Relaxed structures: Cs2PdO2

In Cs2PdO2, every Cs atom was replaced by K or Ag. Each began in the structure of Cs2PdO2, and the atoms and the lattice relaxed within its symmetry.

Cs2PdO2 (Immm), relaxed in BEEF-vdW (VASP):
{"group": "Immm", "cell": {"a": 3.392, "b": 6.517, "c": 9.789}, "sites": [["Cs", "4i", 0, 0, 0.32], ["O", "4g", 0, 0.2037, 0], ["Pd", "2b", 0, 0.5, 0.5]]}

K2PdO2 (Immm), relaxed in r2SCAN (VASP):
{"group": "Immm", "cell": {"a": 3.137, "b": 6.053, "c": 8.507}, "sites": [["K", "4i", 0, 0, 0.3244], ["O", "4g", 0, 0.2207, 0], ["Pd", "2b", 0, 0.5, 0.5]]}

K2PdO2 (Immm), relaxed in PBEsol (VASP):
{"group": "Immm", "cell": {"a": 3.125, "b": 5.993, "c": 8.506}, "sites": [["K", "4i", 0, 0, 0.3243], ["O", "4g", 0, 0.2201, 0], ["Pd", "2b", 0, 0.5, 0.5]]}

K2PdO2 (Immm), relaxed in BEEF-vdW (VASP):
{"group": "Immm", "cell": {"a": 3.208, "b": 6.192, "c": 8.76}, "sites": [["K", "4i", 0, 0, 0.3241], ["O", "4g", 0, 0.2196, 0], ["Pd", "2b", 0, 0.5, 0.5]]}

Ag2PdO2 (Immm), unstable to distortion according to a learned potential, relaxed in r2SCAN (VASP):
{"group": "Immm", "cell": {"a": 2.959, "b": 5.628, "c": 8.001}, "sites": [["Ag", "4i", 0, 0, 0.3095], ["O", "4g", 0, 0.2475, 0], ["Pd", "2b", 0, 0.5, 0.5]]}

Ag2PdO2 (Immm), unstable to distortion according to a learned potential, relaxed in PBEsol (VASP):
{"group": "Immm", "cell": {"a": 2.923, "b": 5.502, "c": 8.025}, "sites": [["Ag", "4i", 0, 0, 0.3054], ["O", "4g", 0, 0.2532, 0], ["Pd", "2b", 0, 0.5, 0.5]]}

Ag2PdO2 (Immm), unstable to distortion according to a learned potential, relaxed in BEEF-vdW (VASP):
{"group": "Immm", "cell": {"a": 3.012, "b": 5.729, "c": 8.227}, "sites": [["Ag", "4i", 0, 0, 0.3084], ["O", "4g", 0, 0.2458, 0], ["Pd", "2b", 0, 0.5, 0.5]]}
